Relaxed structures: Sc2AsPO6

In Sc2AsPO6, every Sc atom was replaced by Ga, Y or In. Each began in the structure of Sc2AsPO6, and the atoms and the lattice relaxed within its symmetry.

Ga2AsPO6 (R3m), unstable to distortion according to a learned potential, relaxed in PBEsol (Quantum ESPRESSO):
{"group": "R3m", "cell": {"a": 5.408, "c": 14.721}, "sites": [["As", "3a", 0, 0, 0.6889], ["Ga", "3a", 0, 0, 0.5041], ["Ga", "3a", 0, 0, 0.9936], ["O", "9b", 0.03, 0.515, 0.2768], ["O", "9b", 0.0361, 0.518, 0.779], ["P", "3a", 0, 0, 0.1748]]}

Ga2AsPO6 (R3m), unstable to distortion according to a learned potential, relaxed in r2SCAN (VASP):
{"group": "R3m", "cell": {"a": 5.41, "c": 14.749}, "sites": [["As", "3a", 0, 0, 0.3131], ["Ga", "3a", 0, 0, 0.0065], ["Ga", "3a", 0, 0, 0.4965], ["O", "9b", 0.1822, 0.3644, 0.0559], ["O", "9b", 0.1851, 0.3703, 0.5537], ["P", "3a", 0, 0, 0.8262]]}

Y2AsPO6 (R3m), relaxed in PBEsol (Quantum ESPRESSO):
{"group": "R3m", "cell": {"a": 6.024, "c": 16.151}, "sites": [["As", "3a", 0, 0, 0.3226], ["O", "9b", 0.1908, 0.3816, 0.054], ["O", "9b", 0.197, 0.394, 0.5504], ["P", "3a", 0, 0, 0.8312], ["Y", "3a", 0, 0, 0.0041], ["Y", "3a", 0, 0, 0.5002]]}

Y2AsPO6 (R3m), relaxed in r2SCAN (VASP):
{"group": "R3m", "cell": {"a": 6.042, "c": 16.223}, "sites": [["As", "3a", 0, 0, 0.6763], ["O", "9b", 0.0511, 0.5256, 0.2801], ["O", "9b", 0.0627, 0.5313, 0.7834], ["P", "3a", 0, 0, 0.1679], ["Y", "3a", 0, 0, 0.4989], ["Y", "3a", 0, 0, 0.9951]]}

In2AsPO6 (R3m), relaxed in PBEsol (Quantum ESPRESSO):
{"group": "R3m", "cell": {"a": 5.74, "c": 16.234}, "sites": [["As", "3a", 0, 0, 0.6794], ["In", "3a", 0, 0, 0.5045], ["In", "3a", 0, 0, 0.9983], ["O", "9b", 0.0416, 0.5208, 0.2784], ["O", "9b", 0.0512, 0.5256, 0.7809], ["P", "3a", 0, 0, 0.1685]]}

In2AsPO6 (R3m), relaxed in r2SCAN (VASP):
{"group": "R3m", "cell": {"a": 5.754, "c": 16.27}, "sites": [["As", "3a", 0, 0, 0.322], ["In", "3a", 0, 0, 0.002], ["In", "3a", 0, 0, 0.4963], ["O", "9b", 0.1886, 0.3771, 0.0543], ["O", "9b", 0.1931, 0.3862, 0.552], ["P", "3a", 0, 0, 0.8322]]}

Y2AsPO6 (R3m), held on the lattice of Sc2AsPO6, relaxed in HSE06 (VASP):
{"group": "R3m", "cell": {"a": 5.695, "c": 15.46}, "sites": [["As", "3a", 0, 0, 0.6811], ["O", "9b", 0.0492, 0.5246, 0.2787], ["O", "9b", 0.0585, 0.5293, 0.7821], ["P", "3a", 0, 0, 0.1716], ["Y", "3a", 0, 0, 0.4982], ["Y", "3a", 0, 0, 0.9955]]}

Y2AsPO6 (R3m), held on the lattice of Sc2AsPO6, relaxed in PBEsol (Quantum ESPRESSO):
{"group": "R3m", "cell": {"a": 5.692, "c": 15.187}, "sites": [["As", "3a", 0, 0, 0.3158], ["O", "9b", 0.1908, 0.3816, 0.0557], ["O", "9b", 0.1958, 0.3917, 0.5514], ["P", "3a", 0, 0, 0.8255], ["Y", "3a", 0, 0, 0.0055], ["Y", "3a", 0, 0, 0.5033]]}

Y2AsPO6 (R3m), held on the lattice of Sc2AsPO6, relaxed in r2SCAN (VASP):
{"group": "R3m", "cell": {"a": 5.715, "c": 15.332}, "sites": [["As", "3a", 0, 0, 0.6821], ["O", "9b", 0.0501, 0.5251, 0.2786], ["O", "9b", 0.0596, 0.5298, 0.7824], ["P", "3a", 0, 0, 0.1729], ["Y", "3a", 0, 0, 0.4966], ["Y", "3a", 0, 0, 0.9942]]}
